Relaxed structures: Mo2Cr2C3

A uniaxial stress strained Mo2Cr2C3 along [010]. Positive strain is tensile. Indices refer to the conventional cell of the ordered crystal (C2/m). The atoms and the rest of the lattice relaxed, so that the only stress is the imposed one.

Mo2Cr2C3 (C2/m), -1.5% uniaxial strain along [010], relaxed in r2SCAN (VASP):
{"group": "C2/m", "cell": {"a": 10.144, "b": 2.978, "c": 5.091, "beta": 107.08}, "sites": [["C", "2a", 0, 0, 0], ["C", "4i", 0.2435, 0, 0.7405], ["Cr", "4i", 0.1519, 0, 0.3407], ["Mo", "4i", 0.1193, 0.5, 0.8559]]}

Mo2Cr2C3 (C2/m), -1.5% uniaxial strain along [010], relaxed in PBEsol (Quantum ESPRESSO):
{"group": "C2/m", "cell": {"a": 10.061, "b": 2.946, "c": 5.037, "beta": 106.78}, "sites": [["C", "2a", 0, 0, 0], ["C", "4i", 0.245, 0, 0.7416], ["Cr", "4i", 0.1506, 0, 0.3423], ["Mo", "4i", 0.1187, 0.5, 0.8536]]}

Mo2Cr2C3 (C2/m), -0.75% uniaxial strain along [010], relaxed in r2SCAN (VASP):
{"group": "C2/m", "cell": {"a": 10.111, "b": 3.001, "c": 5.087, "beta": 106.96}, "sites": [["C", "2a", 0, 0, 0], ["C", "4i", 0.2434, 0, 0.7399], ["Cr", "4i", 0.1521, 0, 0.3407], ["Mo", "4i", 0.1196, 0.5, 0.8572]]}

Mo2Cr2C3 (C2/m), -0.75% uniaxial strain along [010], relaxed in PBEsol (Quantum ESPRESSO):
{"group": "C2/m", "cell": {"a": 10.028, "b": 2.969, "c": 5.033, "beta": 106.65}, "sites": [["C", "2a", 0, 0, 0], ["C", "4i", 0.2448, 0, 0.741], ["Cr", "4i", 0.1508, 0, 0.3423], ["Mo", "4i", 0.1191, 0.5, 0.8551]]}

Mo2Cr2C3 (C2/m), +0.75% uniaxial strain along [010], relaxed in r2SCAN (VASP):
{"group": "C2/m", "cell": {"a": 10.045, "b": 3.046, "c": 5.076, "beta": 106.75}, "sites": [["C", "2a", 0, 0, 0], ["C", "4i", 0.2431, 0, 0.739], ["Cr", "4i", 0.1526, 0, 0.3407], ["Mo", "4i", 0.1203, 0.5, 0.8594]]}

Mo2Cr2C3 (C2/m), +0.75% uniaxial strain along [010], relaxed in PBEsol (Quantum ESPRESSO):
{"group": "C2/m", "cell": {"a": 9.962, "b": 3.014, "c": 5.024, "beta": 106.42}, "sites": [["C", "2a", 0, 0, 0], ["C", "4i", 0.2445, 0, 0.7398], ["Cr", "4i", 0.1512, 0, 0.3424], ["Mo", "4i", 0.1198, 0.5, 0.8576]]}

Mo2Cr2C3 (C2/m), +1.5% uniaxial strain along [010], relaxed in r2SCAN (VASP):
{"group": "C2/m", "cell": {"a": 10.013, "b": 3.069, "c": 5.07, "beta": 106.67}, "sites": [["C", "2a", 0, 0, 0], ["C", "4i", 0.2431, 0, 0.7385], ["Cr", "4i", 0.153, 0, 0.3406], ["Mo", "4i", 0.1206, 0.5, 0.8603]]}

Mo2Cr2C3 (C2/m), +1.5% uniaxial strain along [010], relaxed in PBEsol (Quantum ESPRESSO):
{"group": "C2/m", "cell": {"a": 9.93, "b": 3.036, "c": 5.018, "beta": 106.32}, "sites": [["C", "2a", 0, 0, 0], ["C", "4i", 0.2444, 0, 0.7394], ["Cr", "4i", 0.1515, 0, 0.3424], ["Mo", "4i", 0.1201, 0.5, 0.8587]]}

Mo2Cr2C3 (C2/m), +1.5% uniaxial strain along [010], other dimensions held, relaxed in r2SCAN (VASP):
{"group": "C2/m", "cell": {"a": 10.078, "b": 3.069, "c": 5.082, "beta": 106.85}, "sites": [["C", "2a", 0, 0, 0], ["C", "4i", 0.2428, 0, 0.7384], ["Cr", "4i", 0.1534, 0, 0.3399], ["Mo", "4i", 0.1209, 0.5, 0.8609]]}

Mo2Cr2C3 (C2/m), +1.5% uniaxial strain along [010], other dimensions held, relaxed in PBEsol (Quantum ESPRESSO):
{"group": "C2/m", "cell": {"a": 9.994, "b": 3.036, "c": 5.029, "beta": 106.53}, "sites": [["C", "2a", 0, 0, 0], ["C", "4i", 0.2441, 0, 0.7394], ["Cr", "4i", 0.152, 0, 0.3415], ["Mo", "4i", 0.1203, 0.5, 0.859]]}
